Relaxed structures: MoN on CdSe(10-10)

The contact is strained to fit the semiconductor's face, in one or more orientations, and the learned potential PET-MAD chose the terminations. DFT then relaxed each cell, with the semiconductor's middle held.

A periodic cell with two interfaces (Cd41Mo56N66Se42), relaxed in r2SCAN:
205
Lattice="4.3461 7.0889 0 -8.6922 7.0889 0 -0.3422 -1.9345 40.4562" pbc="T T T"
Se 0 0.879 0.627
Cd -4.346 3.544 0.627
Cd 0 3.544 0.627
Se -4.346 7.968 0.627
Se 0 7.968 0.627
Cd -4.346 10.633 0.627
Cd 0 0 3.136
Se -4.346 4.424 3.136
Se 0 4.424 3.136
Cd -4.346 7.089 3.136
Cd 0 7.089 3.136
Se -4.346 11.513 3.136
Cd -2.173 3.544 4.391
Cd 2.173 3.544 4.391
Se -6.519 7.968 4.391
Se -2.173 7.968 4.391
Se 2.173 7.968 4.391
Cd -2.173 10.633 4.391
Cd -6.567 6.96 6.815
Se 2.163 4.393 6.945
Cd -2.123 7.018 6.851
Cd 2.172 7.047 6.88
Se -2.193 4.375 6.959
Se -2.131 11.422 6.985
Se -4.365 8.022 7.815
Se 0.021 0.84 8.048
Se 0.003 7.997 8.067
Cd 0.004 3.508 8.253
Cd -4.357 10.674 8.282
Cd -4.3 3.558 8.392
Cd -4.513 6.825 10.097
Cd -0.115 6.74 10.382
Cd 0.096 -0.054 10.555
Se -0.378 4.192 10.76
Se -4.238 11.502 10.822
Se -4.514 4.35 11.052
Se -6.376 8.409 11.212
Se 2.081 7.971 11.331
Se -2.392 7.489 11.496
Cd 2 4.121 11.742
Cd -2.23 10.147 12.283
Mo -3.141 5.492 13.21
Mo -5.555 8.404 13.552
Mo 2.475 7.77 13.733
N -4.402 6.929 13.895
N 1.31 4.224 14.039
N 3.547 6.227 14.011
N -4.806 10.075 14.016
N -1.167 2.398 14.113
N -6.653 4.883 14.193
N -1.468 5.688 14.188
N -3.809 3.864 14.314
N -7.16 8.074 14.273
N -2.006 8.858 14.346
N 0.838 7.501 14.421
Mo 0.332 5.422 15.037
Mo -7.68 6.132 15.011
Mo -1.923 3.808 15.148
Mo -2.659 7.154 15.098
Mo -5.458 11.664 15.061
Mo 0.593 2.557 15.314
Mo -4.823 5.448 15.258
Mo -3.13 10.255 15.357
Mo -0.26 9.12 15.521
N 1.791 5.882 16.447
N -6.33 10.128 16.416
N -0.203 0.932 16.498
N -2.7 2.348 16.489
N -6.278 6.734 16.471
N -3.743 8.472 16.462
N -3.266 5.445 16.629
N -1.062 7.469 16.612
N -1.372 10.838 16.556
N -4.09 11.977 16.615
N -0.683 4.531 16.681
Mo -0.875 2.544 17.517
Mo 0.897 7.743 17.474
Mo -2.071 9.088 17.532
Mo -4.525 10.071 17.501
Mo 1.157 4.186 17.585
Mo -4.563 6.802 17.616
Mo -7.225 8.601 17.568
Mo -3.972 3.45 17.688
Mo 3.351 6.411 17.739
Mo -6.684 5.251 17.876
Mo -1.61 5.846 17.919
N -2.256 3.975 18.844
N -7.819 6.854 18.834
N -1.825 0.953 18.898
N 2.888 4.553 18.853
N 0.321 6.045 18.903
N -5.418 8.497 18.865
N -0.329 8.865 18.858
N -4.879 5.111 18.964
N -2.802 7.405 18.963
N -3.035 10.468 18.969
N 0.561 2.739 19.09
Mo -6 6.656 19.854
Mo -4.061 12.171 19.908
Mo -0.585 4.489 20.001
Mo 2.18 6.235 20.023
Mo -3.052 2.404 20.138
Mo -5.373 3.366 20.134
Mo -3.001 5.571 20.051
Mo -1.015 7.245 20.068
Mo -0.208 1.069 20.348
Mo -3.864 8.805 20.276
Mo -6.376 9.869 20.359
N -1.184 2.734 21.234
N -6.616 5.019 21.229
N -4.375 6.912 21.247
N 0.934 7.689 21.174
N -3.844 4.011 21.345
N 1.252 4.481 21.267
N -6.984 8.085 21.284
N -1.912 9.008 21.266
N -4.669 10.519 21.348
N 3.786 6.354 21.439
N -1.413 5.669 21.504
Mo -2.667 7.402 22.3
Mo 0.578 2.484 22.41
Mo 0.048 9.204 22.392
Mo -1.643 0.971 22.482
Mo -5.167 8.636 22.459
Mo -2.918 10.678 22.687
Mo 2.71 4.704 22.77
Mo -5.194 5.266 22.778
Mo -7.549 6.283 22.75
Mo -2.271 4.089 22.877
Mo 0.152 5.72 22.903
N -0.69 7.542 23.473
N 0.192 0.829 23.642
N 1.954 6.505 23.634
N -3.387 8.81 23.604
N -6.367 10.006 23.595
N -2.608 2.285 23.667
N -5.514 3.41 23.692
N -0.445 3.982 23.723
N -3.315 5.764 23.664
N -5.767 7.065 23.663
N -4.208 11.843 23.782
Mo -3.831 3.483 24.855
Mo 1.203 4.108 24.926
Mo -6.779 4.729 25.007
Mo -1.931 8.312 25.043
Mo -1.751 5.327 25.089
Mo 3.274 5.878 25.114
Mo 0.586 7.034 25.176
Mo -7.164 7.527 25.173
Mo -4.531 6.404 25.269
N -0.188 8.803 25.728
N 0.514 2.228 25.911
N -2.751 6.915 26.044
N -3.014 9.989 26.024
N -1.913 0.41 26.099
N 2.91 4.231 26.121
N -5.024 4.815 26.146
N -5.449 8.045 26.102
N -2.167 3.651 26.167
N 0.064 5.477 26.196
N -7.922 6.093 26.174
Mo -1.173 2.113 26.512
Mo -4.737 9.768 26.46
Cd -4.507 12.683 28.334
Cd -4.646 4.759 28.441
Cd -0.262 5.275 28.418
Se -0.345 9.28 28.654
Se -0.515 2.502 28.914
Se -4.63 9.903 28.94
Se -2.539 5.92 29.644
Se 1.942 6.009 29.716
Se -6.653 6.072 29.703
Cd -6.839 8.699 29.817
Cd -2.482 8.571 29.889
Cd -2.729 1.534 30.157
Cd -6.824 5.133 32.218
Cd 1.872 5.12 32.246
Cd -2.5 5.16 32.204
Se 1.817 2.464 32.331
Se -2.546 9.558 32.357
Se -2.521 2.515 32.546
Se -0.304 -1.107 33.517
Se -4.669 6.004 33.523
Se -0.32 5.993 33.503
Cd -0.31 1.54 33.602
Cd -0.402 8.644 33.601
Cd -4.709 8.659 33.583
Se -4.688 2.489 36.065
Se -0.342 2.489 36.065
Cd -4.688 5.154 36.065
Cd -0.342 5.154 36.065
Se -4.688 9.578 36.065
Cd -4.688 12.243 36.065
Cd -2.515 1.61 37.32
Se -6.861 6.034 37.32
Se -2.515 6.034 37.32
Se 1.831 6.034 37.32
Cd -6.861 8.698 37.32
Cd -2.515 8.698 37.32
Se -2.515 2.489 39.829
Se 1.831 2.489 39.829
Cd -6.861 5.154 39.829
Cd -2.515 5.154 39.829
Cd 1.831 5.154 39.829
Se -2.515 9.578 39.829
